Relaxed point defects in SnGe2O6 (C2/c)

Each is one defect in a periodic cell, named by the atoms that it adds and removes. Nearby atoms may have rearranged, and its site needn't be the most stable one. Unless it was free, the lattice is the bulk crystal's, which may come from another functional.

One Sn vacancy (Ge16O48Sn7, charge -2, atomic moments summing to 1.6 μB), loosely relaxed in r2SCAN:
71
Lattice="-9.9923 0 0.1738 -1.7813 9.0602 5.3143 1.7813 9.0602 -5.3143" pbc="T T T"
O -4.522 8.899 -5.036
O -7.284 8.101 -4.48
Ge -1.624 8.317 -3.958
Ge -5.692 8.314 -3.837
O -0.535 10.918 -3.656
O -5.14 6.721 -3.346
O -0.033 8.101 -3.315
O -2.794 8.896 -2.756
O -5.583 9.477 -2.499
O -0.461 4.728 -2.417
O -0.474 13.502 -2.39
O -3.219 14.212 -1.865
O -3.198 5.211 -1.849
O -8.366 9.814 -1.56
O -2.997 11.526 -1.491
Sn 0.444 8.219 -1.403
Sn -4.524 3.631 -1.294
O -7.956 6.991 -1.265
Ge -2.61 9.834 -1.296
Ge -7.569 14.4 -1.323
Ge -1.523 14.373 -1.267
Ge -7.575 5.313 -1.213
Ge -1.527 5.34 -1.158
Ge -6.686 9.915 -1.164
Sn -4.573 12.691 -1.186
O -6.1 2.466 -0.989
O -6.173 11.573 -0.858
O -1.08 6.972 -0.809
O -0.932 9.72 -0.683
O -5.878 5.153 -0.616
O -5.897 14.273 -0.634
O -8.622 4.436 -0.093
O -3.684 9.135 -0.107
O -8.634 13.784 -0.064
O -3.511 0.426 0.022
O -1.388 4.271 0.236
O -6.309 8.923 0.263
O -1.346 13.539 0.254
O -4.16 3.881 0.762
O -4.116 13.027 0.828
O -9.128 8.436 0.891
O -3.959 15.786 0.86
O -3.827 6.57 1.142
O -8.56 1.855 1.181
O -8.85 11.158 1.226
Ge -8.366 3.616 1.424
Ge -2.512 3.617 1.41
Sn -5.44 5.45 1.417
Ge -7.433 8.264 1.438
Ge -3.448 8.264 1.398
Ge -8.451 12.837 1.391
Ge -2.425 12.838 1.444
Sn -5.438 14.618 1.416
Sn -10.436 9.963 1.504
O -2.029 11.159 1.61
O -7.053 6.569 1.691
O -1.753 8.436 1.944
O -6.76 13.026 2.005
O -6.718 3.88 2.071
O -9.49 4.273 2.596
O -4.572 8.922 2.574
O -9.531 13.537 2.58
O -7.195 9.132 2.944
O -9.947 9.718 3.516
O -9.8 6.971 3.644
O -4.705 11.575 3.688
Ge -4.192 9.917 3.996
O -2.924 6.991 4.101
Ge -8.27 9.835 4.131
Sn -11.324 8.218 4.237
O -2.512 9.815 4.392

One Sn vacancy (Ge16O48Sn7, atomic moments summing to 1.7 μB), loosely relaxed in r2SCAN:
71
Lattice="-9.9923 0 0.1738 -1.7813 9.0602 5.3143 1.7813 9.0602 -5.3143" pbc="T T T"
O -4.555 9.014 -4.921
O -7.337 8.485 -4.289
Ge -1.634 8.306 -4.026
O 0.793 11.305 -3.938
Ge -5.691 8.31 -3.766
O -5.271 6.603 -3.557
O 0.012 8.476 -3.502
O -2.769 9.01 -2.87
O -0.443 4.322 -2.384
O -5.446 9.27 -2.304
O -0.489 13.701 -2.302
O -3.181 5.18 -1.869
O -3.267 14.171 -1.864
Sn 0.522 8.287 -1.6
O -7.839 7.062 -1.513
Ge -7.475 5.382 -1.378
Ge -1.438 5.381 -1.44
O -8.288 9.857 -1.436
O -3.071 11.44 -1.401
Sn -4.459 3.54 -1.297
O -1.02 7.036 -1.272
Ge -2.6 9.758 -1.31
Sn -4.647 12.606 -1.186
O -6.041 2.385 -1.074
Ge -6.596 9.81 -1.092
Ge -1.62 14.426 -1.104
Ge -7.663 14.453 -1.04
O -1.251 16.104 -0.965
O -0.908 9.667 -0.708
O -6.18 11.483 -0.743
O -5.83 5.116 -0.618
O -5.92 14.251 -0.613
O -8.613 4.665 -0.182
O -3.591 8.765 -0.231
O -8.659 13.389 -0.102
O -1.289 4.744 0.224
O -1.397 13.412 0.282
O -6.285 8.781 0.351
O -4.005 3.88 0.789
O -9.185 8.229 0.837
O -4.16 12.957 0.807
O -3.833 15.658 1.087
Ge -2.582 4.854 1.336
O -3.691 6.389 1.254
Sn -0.448 9.798 1.33
O -9.756 2.257 1.448
Sn -5.439 5.262 1.416
Ge -7.524 8.236 1.436
Ge -3.354 8.224 1.397
O -8.773 10.919 1.377
Ge -8.393 12.613 1.445
Ge -2.499 12.603 1.387
Sn -5.445 14.568 1.418
Ge -8.3 4.871 1.496
O -2.124 10.908 1.459
O -7.181 6.401 1.577
O -6.882 3.891 2.043
O -1.696 8.225 2.003
O -6.731 12.959 2.026
O -4.599 8.752 2.486
O -9.488 13.435 2.547
O -9.599 4.781 2.602
O -7.294 8.78 3.064
O -9.982 9.671 3.544
O -4.718 11.467 3.559
Ge -4.298 9.797 3.92
O -9.857 7.05 4.125
Ge -8.292 9.762 4.148
O -2.607 9.852 4.271
Sn -11.409 8.288 4.439
O -5.442 9.261 5.138

One Sn vacancy (Ge16O48Sn7, charge +2), loosely relaxed in r2SCAN:
71
Lattice="-9.9923 0 0.1738 -1.7813 9.0602 5.3143 1.7813 9.0602 -5.3143" pbc="T T T"
O -4.509 9 -4.951
O -7.292 8.548 -4.387
Ge -1.712 8.391 -4.056
O 0.781 10.246 -4.146
Ge -5.615 8.352 -3.757
O -8.087 10.243 -3.624
O -5.271 6.655 -3.503
O -0.02 8.587 -3.432
O -2.786 9.101 -2.87
O -0.412 4.38 -2.379
O -5.493 9.41 -2.367
O -0.469 13.851 -2.309
O -3.188 5.237 -1.876
O -3.277 14.229 -1.869
O -7.909 7.007 -1.586
Ge -7.516 5.331 -1.374
Ge -1.451 5.39 -1.438
O -1.091 7.084 -1.413
O -8.244 9.812 -1.439
O -3.022 11.53 -1.393
Sn -4.455 3.591 -1.3
Sn -9.473 8.235 -1.279
Ge -2.577 9.846 -1.309
Sn -4.639 12.638 -1.161
O -6.018 2.403 -1.08
Ge -7.691 14.369 -1.051
Ge -1.641 14.489 -1.102
Ge -6.531 9.819 -1.013
O -1.273 16.176 -0.919
O -0.887 9.687 -0.702
O -5.863 5.124 -0.609
O -6.138 11.476 -0.631
O -5.946 14.249 -0.605
O -3.634 8.899 -0.251
O -8.64 4.642 -0.155
O -3.596 0.381 -0.14
O -8.688 13.343 -0.084
O -1.278 4.832 0.244
O -6.291 8.667 0.328
O -1.379 13.483 0.28
O -3.986 3.945 0.786
O -4.133 13.035 0.814
O -9.189 8.245 0.86
O -3.863 15.759 1.006
O -3.732 6.465 1.217
Ge -2.597 4.97 1.329
Ge -3.395 8.286 1.346
Sn -5.461 5.273 1.419
O -8.702 10.885 1.367
Ge -2.472 12.671 1.388
Sn -5.444 14.61 1.41
Ge -8.301 4.85 1.518
Ge -7.524 8.212 1.473
Sn -10.428 9.884 1.505
O -2.107 10.969 1.483
Ge -8.369 12.596 1.463
O -7.223 6.387 1.616
O -1.725 8.286 1.955
O -6.723 13.004 2.032
O -6.876 3.879 2.067
O -4.597 8.833 2.474
O -9.602 4.643 2.615
O -9.505 13.344 2.576
O -7.247 8.805 3.069
O -9.959 9.642 3.53
O -4.655 11.576 3.562
Ge -4.295 9.893 3.868
Sn -1.406 8.235 4.097
Ge -8.262 9.787 4.132
O -9.86 6.99 4.158
O -2.583 9.856 4.288

One Sn vacancy (Ge16O48Sn7, charge +4), loosely relaxed in r2SCAN:
71
Lattice="-9.9923 0 0.1738 -1.7813 9.0602 5.3143 1.7813 9.0602 -5.3143" pbc="T T T"
O -4.48 8.864 -4.99
O -7.254 8.58 -4.377
O 0.844 10.559 -4.254
Ge -1.696 8.296 -4.052
Ge -5.623 8.287 -3.747
O -5.271 6.592 -3.519
O -8.119 10.538 -3.529
O -0.068 8.59 -3.415
O -2.835 8.86 -2.797
O -0.369 4.561 -2.482
O -5.414 9.364 -2.371
O -0.417 13.85 -2.335
O -3.186 5.192 -1.885
O -3.231 14.225 -1.871
O -7.934 7.018 -1.655
O -8.219 9.8 -1.631
O -3.055 11.471 -1.561
Sn 0.472 8.235 -1.488
Ge -7.531 5.343 -1.369
Ge -1.46 5.383 -1.418
Sn -4.484 3.597 -1.275
Ge -2.609 9.804 -1.312
O -1.141 7.085 -1.239
Sn -4.615 12.651 -1.206
Ge -6.508 9.83 -1.073
Ge -7.653 14.421 -1.072
Ge -1.584 14.431 -1.111
O -6.035 2.404 -0.938
O -1.189 16.104 -0.805
O -0.919 9.708 -0.707
O -6.167 11.504 -0.733
O -5.877 5.155 -0.615
O -5.922 14.24 -0.605
O -3.681 0.325 -0.105
O -8.678 4.717 -0.149
O -3.674 9.013 -0.147
O -8.727 13.571 -0.016
O -1.291 4.678 0.205
O -1.376 13.263 0.171
O -6.331 8.684 0.27
O -4.01 3.945 0.786
O -9.182 8.303 0.808
O -4.132 12.96 0.796
O -3.837 15.665 1.023
O -3.686 6.454 1.189
O -8.744 10.938 1.245
Ge -2.584 4.924 1.311
Sn -5.448 5.313 1.415
Ge -3.366 8.259 1.38
Ge -8.397 12.64 1.422
Ge -2.474 12.658 1.411
Sn -5.442 14.536 1.41
Ge -8.298 4.886 1.518
Ge -7.531 8.239 1.459
Sn -10.437 9.902 1.508
O -7.219 6.431 1.635
O -2.121 10.96 1.609
O -6.865 3.923 2.049
O -1.712 8.31 2.024
O -6.743 12.955 2.035
O -9.589 4.637 2.625
O -4.554 8.714 2.575
O -9.511 13.258 2.642
O -7.216 8.97 2.994
O -9.959 9.694 3.546
O -4.694 11.53 3.586
Ge -4.357 9.853 3.921
O -9.764 7.059 4.067
Ge -8.267 9.796 4.147
Sn -11.358 8.232 4.321
O -2.645 9.814 4.468

One Sn vacancy (Ge16O48Sn7, charge -3, atomic moments summing to 0.8 μB), loosely relaxed in r2SCAN:
71
Lattice="-9.9923 0 0.1738 -1.7813 9.0602 5.3143 1.7813 9.0602 -5.3143" pbc="T T T"
O -4.53 8.842 -5.066
O -7.297 8.16 -4.494
Ge -1.581 8.27 -4
Ge -5.694 8.26 -3.858
O -5.191 6.638 -3.41
O 0.006 8.059 -3.338
O -0.875 10.886 -3.271
O -2.763 8.868 -2.813
O -5.512 9.371 -2.494
O -0.508 13.728 -2.442
O -0.491 4.58 -2.328
O -3.192 5.16 -1.775
O -3.257 14.318 -1.841
O -8.302 9.765 -1.572
Ge -2.433 9.993 -1.508
O -2.94 11.668 -1.53
Sn 0.469 8.188 -1.427
O -7.906 6.996 -1.333
Ge -7.594 14.409 -1.267
Sn -4.532 3.613 -1.186
Ge -7.576 5.312 -1.205
Ge -6.626 9.882 -1.202
Sn -4.565 12.735 -1.194
Ge -1.555 14.453 -1.243
Ge -1.517 5.226 -1.042
O -6.142 11.561 -0.959
O -6.132 2.459 -0.899
O -0.986 6.856 -0.768
O -0.859 9.678 -0.705
O -5.894 5.156 -0.602
O -5.918 14.262 -0.584
O -3.541 9.32 -0.255
O -8.667 4.543 -0.043
O -8.647 13.752 -0.022
O -1.459 4.094 0.315
O -6.232 8.938 0.252
O -1.386 13.638 0.296
O -4.169 3.959 0.828
O -4.134 12.964 0.846
O -9.075 8.425 0.88
O -3.85 6.7 0.995
O -3.897 15.665 1.021
O -8.543 1.927 1.195
Ge -3.42 8.389 1.218
O -8.824 11.139 1.229
Sn -5.389 5.526 1.418
Ge -7.375 8.316 1.426
Ge -8.438 12.814 1.435
Ge -8.386 3.701 1.459
Sn -10.408 9.936 1.477
O -1.969 11.168 1.542
Ge -2.431 12.833 1.451
Sn -5.426 14.554 1.491
Ge -2.569 3.456 1.59
O -7.013 6.626 1.712
O -1.749 8.449 1.902
O -6.733 3.952 2.076
O -6.76 12.983 2.076
O -4.534 9.024 2.415
O -9.52 4.305 2.638
O -9.547 13.474 2.625
O -7.178 9.24 2.903
O -9.944 9.716 3.507
O -9.835 6.974 3.69
O -4.787 11.5 3.748
Sn -1.368 8.248 4.044
Ge -4.232 9.846 3.96
Ge -8.269 9.831 4.135
O -2.987 7.08 4.175
O -2.54 9.849 4.359
O -5.349 9.093 5.095

One Sn vacancy (Ge16O48Sn7, charge -1, atomic moments summing to 0.8 μB), loosely relaxed in r2SCAN:
71
Lattice="-9.9923 0 0.1738 -1.7813 9.0602 5.3143 1.7813 9.0602 -5.3143" pbc="T T T"
O -4.63 9.192 -4.875
O -7.359 8.378 -4.272
Ge -1.613 8.198 -3.948
O -8.662 11.234 -3.776
Ge -5.701 8.355 -3.747
O -5.173 6.692 -3.506
O 0.016 8.371 -3.395
O -2.798 8.891 -2.828
O -0.468 4.193 -2.418
O -5.523 9.292 -2.259
O -0.493 13.426 -2.345
O -3.159 5.093 -1.884
O -3.213 14.089 -1.874
O -8.421 9.961 -1.484
Ge -1.408 5.278 -1.44
Sn -4.525 3.542 -1.307
Ge -7.44 5.538 -1.267
O -7.76 7.238 -1.286
Sn -9.485 8.296 -1.3
Ge -2.69 9.645 -1.26
O -3.176 11.318 -1.327
Ge -6.723 9.997 -1.175
O -6.358 11.727 -1.152
Sn -4.638 12.646 -1.242
Ge -7.564 14.535 -1.182
O -0.941 6.903 -1.145
Ge -1.533 14.256 -1.142
O -6.196 2.533 -1.011
O -1.133 15.925 -1.006
O -0.992 9.589 -0.657
O -5.777 5.209 -0.64
O -5.861 14.32 -0.629
O -8.578 4.705 -0.193
O -3.616 8.576 -0.201
O -8.654 13.629 -0.151
O -1.341 4.481 0.166
O -1.408 13.231 0.259
O -6.328 9.369 0.439
O -4.105 3.839 0.77
O -4.231 12.873 0.788
O -9.081 8.426 0.889
O -9.14 2.258 1.241
O -3.78 15.541 1.185
Ge -2.607 4.674 1.307
O -3.6 6.278 1.298
Ge -8.551 3.991 1.394
Sn -5.492 5.37 1.411
Ge -3.317 8.106 1.446
Ge -7.369 8.394 1.449
Sn -0.469 9.84 1.363
O -9.014 11.207 1.395
Ge -2.577 12.49 1.355
Ge -8.532 12.867 1.425
Sn -5.465 14.535 1.422
O -2.252 10.785 1.469
O -6.903 6.702 1.574
O -6.844 3.917 1.998
O -1.657 8.193 2.031
O -6.818 13.001 2.007
O -9.529 4.949 2.461
O -4.609 8.599 2.509
O -9.49 13.885 2.482
O -7.275 9.085 3.06
O -10.06 9.755 3.579
O -4.877 11.335 3.555
Ge -4.391 9.687 3.929
O -9.731 7.156 4.099
Ge -8.373 9.886 4.169
O -2.695 9.735 4.281
Sn -11.396 8.24 4.44
O -5.452 9.098 5.194

One Sn vacancy (Ge16O48Sn7, charge +1, atomic moments summing to 0.8 μB), loosely relaxed in r2SCAN:
71
Lattice="-9.9923 0 0.1738 -1.7813 9.0602 5.3143 1.7813 9.0602 -5.3143" pbc="T T T"
O -4.476 8.842 -4.952
O -7.321 8.498 -4.338
Ge -1.749 8.44 -4.098
O 1.134 10.985 -3.908
Ge -5.691 8.249 -3.797
O -5.329 6.532 -3.583
O 0.043 10.562 -3.636
O -0.017 8.666 -3.525
O -2.669 9.393 -2.957
O -0.413 4.427 -2.35
O -5.381 9.191 -2.341
O -0.486 13.891 -2.299
O -3.204 5.279 -1.869
O -3.299 14.255 -1.858
O -7.984 6.873 -1.583
O -1.093 7.169 -1.558
Ge -1.466 5.48 -1.463
O -8.16 9.751 -1.5
Ge -7.561 5.211 -1.367
Sn -4.437 3.582 -1.268
Sn -9.429 8.264 -1.344
Ge -2.495 9.901 -1.301
O -2.938 11.593 -1.281
O -5.921 2.293 -1.05
Ge -6.474 9.703 -1.069
Sn -4.622 12.611 -1.135
Ge -1.666 14.578 -1.117
Ge -7.72 14.332 -1.05
O -1.339 16.276 -1.031
O -0.81 9.724 -0.706
O -5.887 5.054 -0.605
O -6.034 11.345 -0.635
O -5.962 14.187 -0.601
O -3.529 8.869 -0.304
O -8.62 4.454 -0.132
O -8.659 13.249 -0.074
O -1.258 5.063 0.262
O -6.267 8.546 0.301
O -1.37 13.694 0.34
O -3.944 4.015 0.804
O -9.194 8.189 0.82
O -4.093 13.053 0.834
O -3.906 15.802 1.057
Ge -2.591 5.093 1.341
O -3.777 6.546 1.262
Sn -5.466 5.275 1.426
Ge -7.536 8.147 1.431
Ge -3.381 8.37 1.352
O -8.626 10.794 1.375
Ge -2.402 12.736 1.39
Sn -5.449 14.585 1.407
Ge -8.3 4.733 1.535
Sn -10.385 9.84 1.528
O -1.983 11.052 1.455
Ge -8.314 12.507 1.468
O -7.265 6.305 1.582
O -1.717 8.323 1.964
O -6.674 12.921 2.048
O -6.833 3.828 2.09
O -4.569 9.116 2.367
O -9.584 4.506 2.646
O -9.484 13.199 2.591
O -7.237 8.661 3.051
O -9.885 9.6 3.546
O -4.553 11.672 3.748
Ge -4.191 9.958 3.897
O -9.953 6.912 4.039
Ge -8.184 9.679 4.148
O -2.51 9.924 4.298
Sn -11.382 8.292 4.383
O -5.397 9.355 5.042

One Sn vacancy (Ge16O48Sn7, charge +3, atomic moments summing to 0.9 μB), loosely relaxed in r2SCAN:
71
Lattice="-9.9923 0 0.1738 -1.7813 9.0602 5.3143 1.7813 9.0602 -5.3143" pbc="T T T"
O -4.547 9.055 -4.931
O -7.361 8.525 -4.369
Ge -1.764 8.408 -4.11
O 0.701 9.743 -4.126
Ge -5.572 8.358 -3.713
O -7.994 9.723 -3.687
O -5.267 6.674 -3.458
O 0.039 8.561 -3.455
O -2.751 9.169 -2.898
O -5.572 9.462 -2.371
O -0.429 4.337 -2.345
O -0.472 13.959 -2.304
O -3.187 5.281 -1.888
O -3.299 14.238 -1.864
O -7.888 7.007 -1.595
O -1.047 7.114 -1.649
Ge -1.449 5.428 -1.474
Ge -7.512 5.319 -1.376
O -3.008 11.555 -1.363
Sn -4.45 3.62 -1.286
O -8.284 9.837 -1.314
Ge -2.56 9.876 -1.311
Sn -9.431 8.207 -1.163
Sn -4.647 12.653 -1.159
O -6.012 2.407 -1.115
Ge -1.678 14.53 -1.096
Ge -6.549 9.844 -0.957
Ge -7.723 14.375 -1.019
O -8.141 16.059 -0.917
O -1.335 16.233 -0.904
O -0.88 9.663 -0.69
O -5.863 5.114 -0.607
O -6.124 11.485 -0.574
O -5.973 14.263 -0.594
O -3.639 8.882 -0.322
O -8.642 4.659 -0.151
O -3.523 0.449 -0.142
O -8.677 13.253 -0.116
O -1.26 5.038 0.249
O -6.291 8.66 0.35
O -1.385 13.551 0.302
O -3.953 3.963 0.788
O -4.13 13.062 0.811
O -9.189 8.206 0.931
O -3.9 15.793 0.938
O -3.783 6.49 1.218
Ge -2.594 5.03 1.325
Ge -3.45 8.299 1.293
Sn -5.466 5.251 1.421
O -8.678 10.86 1.402
Ge -2.469 12.697 1.386
Sn -5.453 14.607 1.406
Ge -8.317 4.858 1.526
Ge -7.501 8.193 1.517
Sn -10.429 9.894 1.502
O -2.111 10.981 1.453
Ge -8.357 12.585 1.467
O -7.208 6.378 1.615
O -1.753 8.268 1.879
O -6.722 13.022 2.041
O -6.904 3.874 2.083
O -4.606 8.901 2.44
O -9.646 4.787 2.606
O -9.503 13.346 2.562
O -7.257 8.748 3.133
O -9.968 9.609 3.514
O -4.636 11.635 3.549
Ge -4.266 9.958 3.824
Sn -1.459 8.211 3.966
Ge -8.274 9.801 4.122
O -2.527 9.903 4.155

O in place of one Sn atom (Ge16O49Sn7, charge +2), loosely relaxed in r2SCAN:
72
Lattice="-9.9923 0 0.1738 -1.7813 9.0602 5.3143 1.7813 9.0602 -5.3143" pbc="T T T"
O -4.589 8.986 -4.904
O -7.332 8.529 -4.282
Ge -1.637 8.244 -4.08
O 1.328 10.988 -3.987
Ge -5.68 8.246 -3.72
O 0.267 11.613 -3.673
O -5.268 6.554 -3.525
O 0.015 8.522 -3.517
O -2.731 8.973 -2.891
O -0.447 4.247 -2.36
O -5.404 9.232 -2.284
O -0.461 13.833 -2.263
O -3.177 5.153 -1.878
O -3.276 14.142 -1.862
O -7.8 7.056 -1.647
Ge -1.438 5.343 -1.455
O -1.017 7.022 -1.464
O -8.215 9.814 -1.524
Ge -7.452 5.368 -1.409
Sn -9.433 8.24 -1.403
O -3.057 11.412 -1.433
Sn -4.469 3.525 -1.297
Ge -2.576 9.742 -1.32
Sn -4.631 12.585 -1.187
O -6.044 2.351 -1.068
Ge -1.653 14.432 -1.072
Ge -6.527 9.772 -1.039
Ge -7.666 14.399 -1.024
O -8.091 16.077 -1.014
O -1.307 16.121 -0.836
O -0.88 9.625 -0.728
O -6.16 11.449 -0.716
O -5.828 5.08 -0.621
O -5.924 14.213 -0.609
O -8.643 4.76 -0.22
O -3.568 8.751 -0.245
O -8.647 13.291 -0.125
O -1.258 4.878 0.243
O -1.39 13.384 0.284
O -6.288 8.704 0.365
O -3.987 3.85 0.795
O -9.171 8.203 0.803
O -4.148 12.916 0.804
O -3.83 15.612 1.034
O -9.385 2.554 1.194
O -3.695 6.346 1.247
Sn -0.448 9.768 1.328
Ge -2.556 4.798 1.36
Sn -5.442 5.235 1.416
Ge -3.364 8.154 1.369
O -8.763 10.862 1.366
Ge -8.391 12.565 1.444
Ge -2.487 12.572 1.391
Sn -5.44 14.507 1.413
Ge -8.333 4.801 1.473
Ge -7.524 8.154 1.461
O -2.12 10.868 1.472
O -7.192 6.344 1.578
O -6.9 3.853 2.038
O -1.718 8.205 2.03
O -6.731 12.915 2.027
O -4.6 8.71 2.464
O -9.489 13.387 2.542
O -9.63 4.88 2.591
O -7.321 8.738 3.08
O -10.005 9.622 3.558
O -4.716 11.454 3.556
Ge -4.355 9.773 3.87
Ge -8.31 9.741 4.148
Sn -1.452 8.24 4.236
O -2.666 9.817 4.355
O -5.479 9.236 5.117

O in place of one Sn atom (Ge16O49Sn7), loosely relaxed in r2SCAN:
72
Lattice="-9.9923 0 0.1738 -1.7813 9.0602 5.3143 1.7813 9.0602 -5.3143" pbc="T T T"
O -4.544 8.871 -5.016
O -7.31 8.307 -4.374
Ge -1.62 8.22 -3.987
O -8.495 10.643 -3.881
Ge -5.671 8.264 -3.796
O 0.643 11.443 -3.757
O -5.22 6.601 -3.452
O 0.012 8.424 -3.428
O -2.763 9.033 -2.908
O -0.478 4.259 -2.351
O -5.463 9.315 -2.391
O -0.503 13.617 -2.317
O -3.205 5.124 -1.838
O -3.256 14.139 -1.846
O -8.295 9.868 -1.622
Ge -1.465 5.329 -1.406
O -7.826 7.114 -1.416
Ge -7.498 5.427 -1.273
Sn -9.482 8.256 -1.338
Ge -2.603 9.73 -1.322
O -3.076 11.408 -1.342
Sn -4.529 3.535 -1.249
O -1.023 6.978 -1.199
Ge -6.601 9.887 -1.178
Sn -4.612 12.631 -1.185
Ge -7.584 14.441 -1.18
Ge -1.592 14.371 -1.112
O -6.264 11.601 -0.977
O -1.207 16.051 -1.021
O -6.145 2.448 -0.874
O -0.912 9.649 -0.713
O -5.844 5.159 -0.601
O -5.885 14.261 -0.607
O -3.582 8.705 -0.268
O -8.638 4.726 -0.099
O -8.673 13.695 -0.037
O -1.36 4.643 0.242
O -6.261 9.02 0.316
O -1.403 13.387 0.305
O -4.112 3.904 0.825
O -9.079 8.394 0.824
O -4.192 12.892 0.835
O -8.92 2.116 1.124
O -3.813 15.568 1.204
Ge -2.67 4.844 1.341
O -3.686 6.394 1.273
O -8.892 11.113 1.262
Ge -8.524 3.907 1.415
Sn -5.549 5.358 1.442
Ge -3.33 8.209 1.372
Ge -7.397 8.318 1.444
Ge -2.517 12.576 1.401
Ge -8.48 12.783 1.44
Sn -5.467 14.512 1.446
Sn -10.415 9.857 1.498
O -2.147 10.882 1.483
O -7.012 6.617 1.693
O -6.845 3.844 2.038
O -1.673 8.254 1.976
O -6.788 12.937 2.054
O -4.561 8.787 2.451
O -9.6 4.529 2.605
O -9.539 13.542 2.609
O -7.211 9.192 2.944
O -9.988 9.7 3.54
O -4.77 11.429 3.711
O -9.778 7.031 3.862
Ge -4.32 9.746 3.939
Ge -8.306 9.815 4.162
Sn -11.353 8.198 4.339
O -2.609 9.778 4.333
O -5.417 9.06 5.116

O in place of one Sn atom (Ge16O49Sn7, charge -2), loosely relaxed in r2SCAN:
72
Lattice="-9.9923 0 0.1738 -1.7813 9.0602 5.3143 1.7813 9.0602 -5.3143" pbc="T T T"
O -4.579 8.987 -4.956
O -7.334 8.255 -4.395
Ge -1.593 8.251 -3.966
Ge -5.709 8.278 -3.792
O -5.189 6.627 -3.467
O -8.61 11.067 -3.47
O 0.046 8.377 -3.416
O -2.755 9.005 -2.863
O -5.535 9.322 -2.381
O -0.508 4.35 -2.294
O -0.544 13.255 -2.256
O -3.203 5.143 -1.833
O -3.248 14.098 -1.836
O -7.785 7.136 -1.461
O -8.332 9.875 -1.37
O -3.066 11.405 -1.392
Sn -4.524 3.548 -1.266
Ge -1.497 5.373 -1.273
Ge -7.461 5.453 -1.257
Sn -9.468 8.259 -1.317
Ge -2.611 9.722 -1.279
O -1.055 7.036 -1.218
Sn -4.612 12.613 -1.198
Ge -1.543 14.275 -1.215
Ge -7.553 14.477 -1.171
O -1.116 15.943 -1.179
Ge -6.627 9.847 -1.102
O -6.14 2.445 -0.964
O -6.213 11.544 -0.858
O -0.913 9.673 -0.7
O -5.809 5.14 -0.596
O -5.864 14.253 -0.593
O -3.605 8.777 -0.197
O -8.614 4.852 -0.068
O -8.647 13.727 -0.024
O -1.376 4.849 0.399
O -6.262 8.913 0.354
O -1.402 13.511 0.351
O -4.092 3.772 0.795
O -4.165 12.913 0.839
O -9.305 2.341 0.906
O -9.111 8.334 0.876
O -1.71 2.158 1.062
O -3.825 15.619 1.136
O -3.775 6.401 1.295
Sn -0.444 9.853 1.324
O -8.895 11.117 1.299
Ge -2.381 3.81 1.367
Ge -8.543 3.91 1.392
Ge -3.403 8.118 1.417
Ge -2.488 12.67 1.445
Ge -8.472 12.786 1.441
Sn -5.442 5.352 1.451
Ge -7.419 8.22 1.469
O -2.093 10.983 1.502
Sn -5.431 14.523 1.451
O -7.013 6.531 1.718
O -6.841 3.824 2.024
O -1.706 8.288 1.958
O -6.772 12.955 2.038
O -4.572 8.858 2.484
O -9.555 4.564 2.634
O -9.508 13.546 2.634
O -7.236 9.09 2.978
O -9.991 9.711 3.53
O -4.748 11.466 3.709
O -9.711 7.079 3.896
Ge -4.272 9.787 3.973
Ge -8.315 9.81 4.148
Sn -11.352 8.201 4.302
O -2.578 9.744 4.296
O -5.398 9.135 5.159

O in place of one Sn atom (Ge16O49Sn7, charge -1, atomic moments summing to 0.9 μB), loosely relaxed in r2SCAN:
72
Lattice="-9.9923 0 0.1738 -1.7813 9.0602 5.3143 1.7813 9.0602 -5.3143" pbc="T T T"
O -4.567 8.987 -4.927
O -7.357 8.348 -4.403
Ge -1.638 8.306 -3.981
O -7.422 11.191 -3.866
Ge -5.721 8.235 -3.82
O -5.29 6.535 -3.634
O 0.299 11.455 -3.641
O 0.006 8.425 -3.432
O -2.775 9.035 -2.84
O -0.453 4.651 -2.392
O -5.497 9.134 -2.328
O -0.507 13.75 -2.326
O -3.252 5.225 -1.875
O -3.316 14.188 -1.857
Sn 0.483 8.256 -1.507
O -8.261 9.78 -1.456
O -2.939 11.513 -1.461
O -2.795 2.576 -1.427
O -7.982 6.92 -1.355
Sn -4.487 3.568 -1.273
Ge -7.552 5.254 -1.283
Ge -1.562 5.494 -1.333
Ge -2.567 9.809 -1.295
O -1.196 7.171 -1.206
Sn -4.569 12.576 -1.168
Ge -7.616 14.337 -1.164
Ge -1.66 14.486 -1.203
O -5.992 2.3 -1.123
Ge -6.574 9.731 -1.072
O -1.311 16.176 -1.07
O -6.098 11.407 -0.805
O -0.884 9.749 -0.687
O -5.864 5.036 -0.622
O -5.897 14.166 -0.635
O -8.576 4.266 -0.223
O -3.657 9.072 -0.141
O -8.602 13.335 -0.136
O -1.352 4.854 0.289
O -1.379 13.591 0.26
O -6.316 8.733 0.381
O -0.451 2.33 0.677
O -4.057 3.852 0.821
O -4.1 12.958 0.84
O -9.213 8.262 0.853
O -3.894 15.699 1.028
O -3.919 6.568 1.24
Ge -8.426 3.856 1.446
Ge -2.367 4.013 1.402
Sn -5.468 5.35 1.415
Ge -7.54 8.035 1.428
Ge -3.507 8.268 1.405
O -8.751 10.925 1.399
Ge -8.373 12.618 1.441
Ge -2.4 12.795 1.439
Sn -5.443 14.528 1.389
O -7.209 6.295 1.531
Sn -10.44 9.853 1.519
O -1.972 11.127 1.611
O -6.76 3.701 2.048
O -1.808 8.364 1.994
O -6.691 12.894 2.018
O -9.546 4.592 2.532
O -4.599 9.103 2.49
O -9.47 13.482 2.505
O -7.298 8.648 3.053
O -9.955 9.609 3.536
O -9.852 6.926 3.976
Ge -4.253 9.907 4.015
Ge -8.248 9.68 4.105
Sn -11.374 8.187 4.3
O -2.528 9.844 4.321
O -5.391 9.323 5.211
